Relaxed structures: FrLiHgSe2

In FrLiHgSe2, every Se atom was replaced by S or Te. Each began in the structure of FrLiHgSe2, and the atoms and the lattice relaxed within its symmetry.

FrLiHgSe2 (I-4m2), relaxed in SCAN (VASP):
{"group": "I-4m2", "cell": {"a": 4.412, "c": 14.941}, "sites": [["Fr", "2a", 0, 0, 0], ["Hg", "2c", 0, 0.5, 0.25], ["Li", "2d", 0, 0.5, 0.75], ["Se", "4e", 0, 0, 0.3527]]}

FrLiHgS2 (I-4m2), relaxed in HSE06 (VASP):
{"group": "I-4m2", "cell": {"a": 4.292, "c": 14.565}, "sites": [["Fr", "2a", 0, 0, 0], ["Hg", "2c", 0, 0.5, 0.25], ["Li", "2d", 0, 0.5, 0.75], ["S", "4e", 0, 0, 0.3478]]}

FrLiHgS2 (I-4m2), relaxed in PBEsol (VASP):
{"group": "I-4m2", "cell": {"a": 4.236, "c": 14.212}, "sites": [["Fr", "2a", 0, 0, 0], ["Hg", "2c", 0, 0.5, 0.25], ["Li", "2d", 0, 0.5, 0.75], ["S", "4e", 0, 0, 0.3518]]}

FrLiHgTe2 (I-4m2), relaxed in PBEsol (VASP):
{"group": "I-4m2", "cell": {"a": 4.615, "c": 15.582}, "sites": [["Fr", "2a", 0, 0, 0], ["Hg", "2c", 0, 0.5, 0.25], ["Li", "2d", 0, 0.5, 0.75], ["Te", "4e", 0, 0, 0.3585]]}

FrLiHgTe2 (I-4m2), relaxed in SCAN (VASP):
{"group": "I-4m2", "cell": {"a": 4.647, "c": 15.879}, "sites": [["Fr", "2a", 0, 0, 0], ["Hg", "2c", 0, 0.5, 0.25], ["Li", "2d", 0, 0.5, 0.75], ["Te", "4e", 0, 0, 0.3549]]}

FrLiHgS2 (I-4m2), held on the lattice of FrLiHgSe2, relaxed in HSE06 (VASP):
{"group": "I-4m2", "cell": {"a": 4.435, "c": 15.081}, "sites": [["Fr", "2a", 0, 0, 0], ["Hg", "2c", 0, 0.5, 0.25], ["Li", "2d", 0, 0.5, 0.75], ["S", "4e", 0, 0, 0.3417]]}

FrLiHgS2 (I-4m2), held on the lattice of FrLiHgSe2, relaxed in PBEsol (VASP):
{"group": "I-4m2", "cell": {"a": 4.38, "c": 14.702}, "sites": [["Fr", "2a", 0, 0, 0], ["Hg", "2c", 0, 0.5, 0.25], ["Li", "2d", 0, 0.5, 0.75], ["S", "4e", 0, 0, 0.3457]]}

FrLiHgS2 (I-4m2), held on the lattice of FrLiHgSe2, relaxed in r2SCAN (VASP):
{"group": "I-4m2", "cell": {"a": 4.44, "c": 15.011}, "sites": [["Fr", "2a", 0, 0, 0], ["Hg", "2c", 0, 0.5, 0.25], ["Li", "2d", 0, 0.5, 0.75], ["S", "4e", 0, 0, 0.3431]]}
